LiLaSTe (P3m1)

LiLaSTe was derived from LiLuSTe (P3m1; itself a constructed crystal) by replacing Lu by La.

Method
Our DFT code relaxed the cell in HSE06, with our DFT code's soft PAW datasets, plane waves to 420 eV, Gaussian smearing of 0.02 eV. A copy was also relaxed with r2SCAN (our DFT code), LDA+SOC (our DFT code) and the machine-learned potential MACE-MPA-0.

Computing times, on virtual CPUs of a shared AMD EPYC server
Method | k-points | One run
HSE06 (our DFT code) | 9×9×4 | 81 s on 2 CPUs
r2SCAN (our DFT code) | 9×9×4 | 40 s on 1 CPU
LDA+SOC (our DFT code) | 9×9×4 | 37 s on 1 CPU
rSCAN (GPAW) | 9×9×4 | not given
mBEEF (VASP) | 9×9×4 | not given
HISS (our DFT code) | 6×6×3 | 57 s on 1 CPU
MACE-MPA-0 | n/a | under 1 s on 1 CPU
One run is the wall time to compute the 4-atom cell from scratch, at fixed geometry with those k-points, plus any analysis of its bands, orbitals and charges, which differs between methods. Semilocal runs correct the energies, forces and stresses of HISS (our DFT code) for a coarse k-mesh, and a single run's time leaves them out.

The formation energy's elemental references include the S8 molecule.

Structure
data_LiLaSTe
_symmetry_space_group_name_H-M 'P3m1'
_symmetry_Int_Tables_number 156
_cell_length_a 4.461
_cell_length_b 4.461
_cell_length_c 6.827
_cell_angle_alpha 90
_cell_angle_beta 90
_cell_angle_gamma 120
loop_
_atom_site_label
_atom_site_fract_x
_atom_site_fract_y
_atom_site_fract_z
Li1 0 0 0.0106
S1 0 0 0.6585
Te1 0.6667 0.3333 0.1824
La1 0.3333 0.6667 0.482

Li has 1 S at 2.40 and 3 Te at 2.83 Å; La has 3 S at 2.84 and 3 Te at 3.29 Å.

Properties
Property | HSE06 | r2SCAN | LDA+SOC | MACE-MPA-0
Band gap (eV) | 2.90 | 2.53 | 1.83 | n/a
Formation energy (eV/atom) | −1.839 | −1.887 | −1.652 | −1.649
Volume per atom (Å³) | 29.41 | 29.68 | 27.55 | 30.11
Bulk modulus (GPa) | n/a | n/a | n/a | 34
Harmonic-mean electron mass (m_e) | n/a | 1.037 | 0.837 | n/a
Harmonic-mean hole mass (m_e) | n/a | 0.58 | 0.49 | n/a

In HSE06 the gap is indirect. mBEEF in the program VASP disagrees on the harmonic-mean electron mass, giving 1.590 m_e.

Stability
At 0 K, HSE06 finds no imaginary vibration at the zone centre.